Relaxed structures: R-3m RbPrSe2(10-14) on P63/mmc MoTe2(0001)

3 cells of RbPrSe2(10-14) on 11 of MoTe2(0001), with [20-2-1] along [5-4-10]; the film is strained by +1.4% and −4.3% in the plane and +0.8% along its normal. The learned potential PET-MAD placed the film on the substrate, for up to three pairs of terminations. DFT then relaxed up to 6 Å on each side of the interface, with the rest of the substrate held and the rest of the film rigid, and the same atoms of each slab alone.

The strained slab of R-3m RbPrSe2(10-14) alone (18 Pr, 18 Rb and 36 Se atoms), relaxed in r2SCAN+rVV10:
72
Lattice="-1.7729 9.2123 0 -12.4104 -3.0708 0 0 0 30.24" pbc="T T F"
Rb -12.537 1.755 6.881
Rb -8.4 2.779 6.881
Rb -4.263 3.802 6.881
Se -10.908 4.923 6.881
Se -6.771 5.947 6.881
Se -2.634 6.971 6.881
Se -10.028 -0.367 7.279
Se -5.891 0.657 7.279
Se -1.754 1.68 7.279
Pr -13.413 6.286 7.311
Pr -9.276 7.309 7.311
Pr -5.139 8.333 7.311
Se -11.648 -2.794 10.187
Se -7.511 -1.771 10.187
Se -3.374 -0.747 10.187
Pr -10.038 -0.227 10.275
Pr -5.902 0.796 10.275
Pr -1.765 1.82 10.275
Rb -10.919 4.308 10.284
Rb -6.782 5.332 10.284
Rb -2.645 6.356 10.284
Se -12.553 1.241 10.47
Se -8.416 2.265 10.47
Se -4.279 3.288 10.47
Se -10.029 -0.252 13.304
Se -5.892 0.771 13.304
Se -1.756 1.795 13.304
Pr -12.538 1.249 13.51
Pr -8.401 2.273 13.51
Pr -4.264 3.297 13.51
Rb -13.426 5.855 13.51
Rb -9.289 6.879 13.51
Rb -5.152 7.902 13.51
Se -10.912 3.775 13.715
Se -6.775 4.799 13.715
Se -2.638 5.822 13.715
Se -12.482 1.235 16.524
Se -8.345 2.259 16.524
Se -4.209 3.282 16.524
Rb -9.969 -0.846 16.73
Rb -5.833 0.177 16.73
Rb -1.696 1.201 16.73
Pr -10.854 3.76 16.73
Pr -6.717 4.784 16.73
Pr -2.58 5.807 16.73
Se -13.365 5.262 16.935
Se -9.228 6.286 16.935
Se -5.091 7.309 16.935
Se -10.847 3.779 19.786
Se -6.71 4.803 19.786
Se -2.573 5.826 19.786
Rb -12.482 0.712 19.978
Rb -8.345 1.735 19.978
Rb -4.208 2.759 19.978
Pr -13.358 5.264 19.989
Pr -9.222 6.287 19.989
Pr -5.085 7.311 19.989
Se -9.972 -1.378 20.096
Se -5.835 -0.355 20.096
Se -1.698 0.669 20.096
Pr -9.985 -1.243 23.016
Pr -5.849 -0.219 23.016
Pr -1.712 0.804 23.016
Se -13.374 5.399 22.997
Se -9.237 6.423 22.997
Se -5.101 7.447 22.997
Se -12.487 0.134 23.398
Se -8.35 1.158 23.398
Se -4.213 2.181 23.398
Rb -10.868 3.281 23.361
Rb -6.731 4.305 23.361
Rb -2.594 5.329 23.361
